Relaxed structures: R32 Ni3S2(01-12) on P63/mcm Hf5Ge3(10-10)

2 cells of Ni3S2(01-12) on 1 of Hf5Ge3(10-10), with [2-1-10] along [0001]; the film is strained by −1.4% and −2.8% in the plane and +2.3% along its normal. The learned potential PET-MAD placed the film on the substrate, for up to three pairs of terminations. DFT then relaxed up to 6 Å on each side of the interface, with the rest of the substrate held and the rest of the film rigid, and the same atoms of each slab alone.

The interface (12 Ge, 20 Hf, 30 Ni and 20 S atoms), relaxed in r2SCAN+rVV10:
82
Lattice="5.5015 0 0 0 7.9289 0 0 0 40.32" pbc="T T F"
Ge 4.13 0.931 6.8
Ge 1.373 6.998 6.796
Hf 1.376 1.844 6.894
Hf 4.123 6.084 6.891
Hf 4.126 2.986 8.493
Hf 1.376 4.941 8.492
Hf 2.75 0.001 9.108
Hf 5.5 0 9.11
Ge 1.378 2.422 9.503
Ge 4.129 5.506 9.501
Ge 4.126 1.546 11.016
Ge 1.376 6.382 11.013
Hf 2.75 3.966 11.407
Hf 5.5 3.964 11.409
Hf 1.375 1.001 11.966
Hf 4.126 6.928 11.966
Hf 4.126 2.001 13.699
Ge 1.375 3.087 13.699
Ge 4.126 4.842 13.699
Hf 1.375 5.928 13.699
Hf 1.369 0.948 15.358
Hf 4.138 6.942 15.416
Hf 2.742 3.98 15.963
Hf 5.485 3.986 16.001
Ge 4.071 1.57 16.385
Ge 1.415 6.362 16.39
Ge 1.397 2.405 17.709
Ge 4.086 5.476 17.887
Hf 5.497 0.005 18.145
Hf 2.762 0.011 18.405
Hf 4.05 2.946 18.971
Hf 1.347 4.875 19.002
Ni 1.151 1.881 19.897
Ni 4.466 5.869 20.243
Ni 1.116 7.125 20.208
Ni 4.464 0.747 20.431
S 5.348 3.635 20.985
S 2.532 5.628 21.299
S 2.635 1.381 21.386
Ni 2.031 3.534 21.529
S 5.305 7.382 21.85
Ni 1.912 7.443 22.403
Ni 4.053 2.579 22.707
Ni 3.959 6.241 22.962
Ni 1.884 5.294 23.549
Ni 1.952 1.561 23.576
S 5.366 1.52 24.284
S 2.652 3.45 24.282
S 5.375 5.364 24.368
S 2.616 7.436 24.402
Ni 4.681 7.426 25.035
Ni 4.676 3.431 25.055
Ni 1.303 2.444 25.773
Ni 1.303 6.409 25.773
Ni 4.672 1.44 26.514
Ni 4.672 5.405 26.514
S 5.374 3.44 27.203
S 5.374 7.404 27.203
S 2.621 1.479 27.264
S 2.621 5.444 27.264
Ni 1.929 3.475 27.953
Ni 1.929 7.44 27.953
Ni 4.058 2.481 28.702
Ni 4.058 6.446 28.702
Ni 1.92 1.465 29.423
Ni 1.92 5.43 29.423
S 2.611 3.456 30.11
S 2.611 7.421 30.11
S 5.365 1.514 30.191
S 5.365 5.478 30.191
Ni 4.662 3.521 30.905
Ni 4.662 7.486 30.905
Ni 1.284 2.454 31.602
Ni 1.284 6.419 31.602
Ni 4.614 1.549 32.426
Ni 4.614 5.513 32.426
S 5.394 3.523 32.994
S 5.394 7.488 32.994
S 2.62 1.736 33.275
S 2.62 5.7 33.275
Ni 1.93 3.747 33.547
Ni 1.93 7.712 33.547

The slab of P63/mcm Hf5Ge3(10-10) alone (12 Ge and 20 Hf atoms), relaxed in r2SCAN+rVV10:
32
Lattice="5.5015 0 0 0 7.9289 0 0 0 25.6" pbc="T T F"
Ge 4.13 0.931 6.855
Hf 1.376 1.844 6.949
Hf 4.123 6.084 6.946
Ge 1.373 6.998 6.851
Hf 4.126 2.986 8.548
Hf 1.376 4.941 8.547
Hf 2.75 0.001 9.163
Hf 5.5 0 9.164
Ge 1.378 2.422 9.558
Ge 4.129 5.506 9.556
Ge 4.126 1.546 11.071
Ge 1.376 6.382 11.068
Hf 2.75 3.966 11.462
Hf 5.5 3.964 11.463
Hf 1.375 1.001 12.021
Hf 4.126 6.928 12.021
Hf 4.126 2.001 13.754
Ge 1.375 3.087 13.754
Ge 4.126 4.842 13.754
Hf 1.375 5.928 13.754
Hf 4.126 6.862 15.548
Hf 1.375 1.071 15.552
Hf 0 3.965 16.118
Hf 2.751 3.965 16.118
Ge 4.126 1.513 16.351
Ge 1.375 6.418 16.35
Hf 0 0.002 18.26
Hf 2.751 0.002 18.26
Ge 1.375 2.415 18.42
Ge 4.126 5.516 18.403
Hf 4.126 2.835 18.686
Hf 1.375 5.097 18.688

The strained slab of R32 Ni3S2(01-12) alone (30 Ni and 20 S atoms), relaxed in r2SCAN+rVV10:
50
Lattice="5.5015 0 0 0 7.9289 0 0 0 26.88" pbc="T T F"
Ni 1.342 6.311 6.729
Ni 3.501 7.641 7.059
Ni 4.653 5.383 7.321
S 5.392 7.336 7.846
S 5.316 3.467 7.908
S 2.668 1.452 7.994
S 2.647 5.396 8.042
Ni 0.509 1.472 8.107
Ni 1.863 3.458 8.66
Ni 1.868 7.442 8.85
Ni 4.028 2.481 9.429
Ni 4.04 6.449 9.504
Ni 1.903 5.399 10.215
Ni 1.902 1.478 10.25
S 2.605 3.452 10.921
S 5.322 1.485 10.963
S 5.337 5.452 10.972
S 2.584 7.421 10.956
Ni 4.644 3.478 11.664
Ni 4.643 7.445 11.679
Ni 1.27 2.473 12.405
Ni 1.27 6.438 12.405
Ni 4.64 1.469 13.145
Ni 4.64 5.434 13.145
S 5.342 3.468 13.835
S 5.342 7.433 13.835
S 2.589 1.508 13.896
S 2.589 5.473 13.896
Ni 1.896 3.504 14.584
Ni 1.896 7.469 14.584
Ni 4.026 2.51 15.334
Ni 4.026 6.474 15.334
Ni 1.888 1.494 16.055
Ni 1.888 5.458 16.055
S 2.579 3.485 16.742
S 2.579 7.449 16.742
S 5.333 1.542 16.822
S 5.333 5.507 16.822
Ni 4.629 3.55 17.536
Ni 4.629 7.514 17.536
Ni 1.252 2.483 18.233
Ni 1.252 6.447 18.233
Ni 4.581 1.578 19.057
Ni 4.581 5.542 19.057
S 5.362 3.552 19.626
S 5.362 7.516 19.626
S 2.588 1.765 19.907
S 2.588 5.729 19.907
Ni 1.898 3.776 20.179
Ni 1.898 7.74 20.179

The interface (12 Ge, 20 Hf, 30 Ni and 20 S atoms), relaxed in r2SCAN+rVV10:
82
Lattice="5.5015 0 0 0 7.9289 0 0 0 40.32" pbc="T T F"
Ge 4.13 0.931 6.736
Ge 1.373 6.998 6.732
Hf 1.376 1.844 6.83
Hf 4.123 6.084 6.827
Hf 4.126 2.986 8.428
Hf 1.376 4.941 8.428
Hf 2.75 0.001 9.044
Hf 5.5 0 9.045
Ge 1.378 2.422 9.438
Ge 4.129 5.506 9.437
Ge 1.376 6.382 10.949
Ge 4.126 1.546 10.952
Hf 2.75 3.966 11.343
Hf 5.5 3.964 11.344
Hf 1.375 1.001 11.901
Hf 4.126 6.928 11.901
Hf 4.126 2.001 13.635
Ge 1.375 3.087 13.635
Ge 4.126 4.842 13.635
Hf 1.375 5.928 13.635
Hf 1.389 0.966 15.309
Hf 4.125 6.973 15.309
Hf 2.752 3.979 15.911
Hf 5.501 3.978 15.9
Ge 4.172 1.537 16.329
Ge 1.337 6.405 16.354
Ge 1.372 2.403 17.684
Ge 4.142 5.571 17.698
Hf 2.763 0.02 18.209
Hf 0.019 0.05 18.573
Hf 4.124 3.002 18.712
Hf 1.367 4.959 18.783
Ni 1.919 1.941 19.928
Ni 3.703 6.112 19.949
S 5.384 1.946 20.681
S 2.745 3.967 20.654
S 0.261 6.087 20.735
S 2.701 0.027 20.759
Ni 4.904 4.094 21.186
Ni 4.781 0.006 21.403
Ni 1.394 3.041 22.16
Ni 1.387 7.039 22.267
Ni 4.739 2.037 22.86
Ni 4.756 5.966 22.923
S 5.401 0.068 23.634
S 5.436 4.011 23.558
S 2.681 2.048 23.658
S 2.692 6.002 23.681
Ni 1.972 0.092 24.386
Ni 1.988 4.036 24.356
Ni 4.12 3.039 25.064
Ni 4.115 7.01 25.092
Ni 1.994 2.036 25.83
Ni 1.994 6 25.83
S 2.695 0.071 26.519
S 2.695 4.035 26.519
S 5.444 2.075 26.58
S 5.444 6.04 26.58
Ni 4.751 0.107 27.269
Ni 4.751 4.071 27.269
Ni 1.375 3.078 28.012
Ni 1.375 7.043 28.012
Ni 4.749 2.062 28.741
Ni 4.749 6.027 28.741
S 5.436 0.091 29.441
S 5.436 4.056 29.441
S 2.692 2.113 29.497
S 2.692 6.078 29.497
Ni 1.992 0.152 30.191
Ni 1.992 4.117 30.191
Ni 4.128 3.057 30.924
Ni 4.128 7.022 30.924
Ni 1.949 2.133 31.653
Ni 1.949 6.098 31.653
S 2.718 0.198 32.303
S 2.718 4.162 32.303
S 5.415 2.213 32.647
S 5.415 6.178 32.647
Ni 4.698 0.264 32.98
Ni 4.698 4.228 32.98
Ni 1.324 3.426 33.621
Ni 1.324 7.391 33.621

The strained slab of R32 Ni3S2(01-12) alone (30 Ni and 20 S atoms), relaxed in r2SCAN+rVV10:
50
Lattice="5.5015 0 0 0 7.9289 0 0 0 26.88" pbc="T T F"
Ni 2 2.001 6.693
S 2.665 0.102 7.198
S 2.718 3.95 7.154
S 5.463 2.102 7.3
S 0.003 6.041 7.302
Ni 3.311 6.025 7.398
Ni 4.704 0.114 7.917
Ni 4.727 4.054 7.94
Ni 1.373 7.056 8.713
Ni 1.362 3.134 8.761
Ni 4.749 2.068 9.449
Ni 4.748 6.033 9.479
S 5.448 0.106 10.166
S 2.684 2.108 10.236
S 5.444 4.069 10.19
S 2.676 6.063 10.242
Ni 1.992 0.133 10.925
Ni 1.991 4.096 10.945
Ni 4.129 3.082 11.653
Ni 4.128 7.059 11.652
Ni 1.998 2.083 12.4
Ni 1.998 6.047 12.4
S 2.7 0.118 13.089
S 2.7 4.082 13.089
S 5.448 2.122 13.151
S 5.448 6.086 13.151
Ni 4.755 0.153 13.839
Ni 4.755 4.118 13.839
Ni 1.379 3.125 14.583
Ni 1.379 7.09 14.583
Ni 4.753 2.109 15.312
Ni 4.753 6.074 15.312
S 5.44 0.138 16.012
S 5.44 4.103 16.012
S 2.696 2.16 16.067
S 2.696 6.125 16.067
Ni 1.997 0.199 16.762
Ni 1.997 4.164 16.762
Ni 4.132 3.104 17.495
Ni 4.132 7.069 17.495
Ni 1.953 2.18 18.224
Ni 1.953 6.145 18.224
S 2.723 0.244 18.874
S 2.723 4.209 18.874
S 5.42 2.26 19.218
S 5.42 6.225 19.218
Ni 4.702 0.31 19.55
Ni 4.702 4.275 19.55
Ni 1.328 3.473 20.192
Ni 1.328 7.438 20.192

The interface (12 Ge, 20 Hf, 30 Ni and 20 S atoms), relaxed in r2SCAN+rVV10:
82
Lattice="5.5015 0 0 0 7.9289 0 0 0 40.32" pbc="T T F"
Hf 4.129 2.806 6.899
Hf 1.371 5.124 6.903
Hf 5.5 0 7.337
Hf 2.748 7.926 7.333
Ge 1.379 2.437 7.438
Ge 4.125 5.49 7.428
Ge 4.121 1.51 9.288
Ge 1.37 6.416 9.287
Hf 2.748 3.966 9.534
Hf 5.499 3.962 9.535
Hf 1.372 1.032 10.146
Hf 4.12 6.893 10.141
Hf 4.126 2.001 11.895
Ge 1.375 3.087 11.895
Ge 4.126 4.842 11.895
Hf 1.375 5.928 11.895
Hf 1.375 1.001 13.628
Hf 4.126 6.928 13.628
Hf 2.74 3.968 14.178
Hf 5.488 3.985 14.178
Ge 4.113 1.562 14.591
Ge 1.395 6.392 14.58
Ge 1.341 2.398 16.041
Ge 4.077 5.533 16.092
Hf 2.755 0.049 16.543
Hf 5.499 7.915 16.456
Hf 1.318 4.889 17.032
Hf 4.075 3.046 17.114
Ge 1.362 6.901 18.628
Ge 4.244 0.955 18.708
Hf 1.295 2.053 18.731
Hf 4.127 5.994 18.831
Ni 2.202 4.446 19.586
Ni 5.248 3.835 19.794
Ni 2.525 0.28 20.046
Ni 0.151 7.484 20.53
S 0.734 5.373 21.127
S 0.943 1.498 21.236
S 3.517 3.467 21.179
S 3.722 7.317 21.516
Ni 2.837 5.401 21.926
Ni 2.946 1.521 22.061
Ni 4.957 4.418 22.659
Ni 5.072 0.555 22.772
Ni 2.849 3.467 23.463
Ni 2.89 7.404 23.521
S 3.563 1.514 24.199
S 0.785 3.488 24.198
S 3.546 5.416 24.171
S 0.823 7.445 24.251
Ni 0.115 1.53 24.947
Ni 0.1 5.469 24.899
Ni 2.23 0.513 25.659
Ni 2.23 4.478 25.659
Ni 0.098 3.474 26.4
Ni 0.098 7.439 26.4
S 0.8 1.509 27.089
S 0.8 5.473 27.089
S 3.549 3.513 27.151
S 3.549 7.478 27.151
Ni 2.856 1.545 27.839
Ni 2.856 5.509 27.839
Ni 4.986 0.55 28.588
Ni 4.986 4.515 28.588
Ni 2.848 3.499 29.309
Ni 2.848 7.463 29.309
S 3.539 1.525 29.997
S 3.539 5.49 29.997
S 0.791 3.547 30.077
S 0.791 7.512 30.077
Ni 0.087 1.59 30.791
Ni 0.087 5.555 30.791
Ni 2.211 0.523 31.488
Ni 2.211 4.488 31.488
Ni 0.039 3.583 32.312
Ni 0.039 7.547 32.312
S 0.819 1.592 32.881
S 0.819 5.557 32.881
S 3.548 3.77 33.161
S 3.548 7.734 33.161
Ni 2.858 1.817 33.433
Ni 2.858 5.781 33.433

The slab of P63/mcm Hf5Ge3(10-10) alone (12 Ge and 20 Hf atoms), relaxed in r2SCAN+rVV10:
32
Lattice="5.5015 0 0 0 7.9289 0 0 0 25.6" pbc="T T F"
Hf 4.129 2.806 6.852
Hf 1.371 5.124 6.856
Hf 5.5 0 7.29
Hf 2.748 7.926 7.286
Ge 1.379 2.437 7.39
Ge 4.125 5.49 7.381
Ge 4.121 1.51 9.241
Ge 1.37 6.416 9.24
Hf 2.748 3.966 9.487
Hf 5.499 3.962 9.488
Hf 1.372 1.032 10.099
Hf 4.12 6.893 10.093
Hf 4.126 2.001 11.848
Ge 1.375 3.087 11.848
Ge 4.126 4.842 11.848
Hf 1.375 5.928 11.848
Hf 1.375 1.001 13.581
Hf 4.126 6.928 13.581
Hf 0 3.965 14.13
Hf 2.751 3.964 14.13
Ge 4.126 1.547 14.541
Ge 1.376 6.383 14.541
Ge 1.375 2.427 16.02
Ge 4.126 5.502 16.019
Hf 0 0 16.452
Hf 2.751 0 16.452
Hf 4.126 2.978 17.049
Hf 1.375 4.952 17.049
Hf 1.376 1.917 18.613
Hf 4.126 6.013 18.613
Ge 4.126 0.887 18.777
Ge 1.376 7.043 18.776
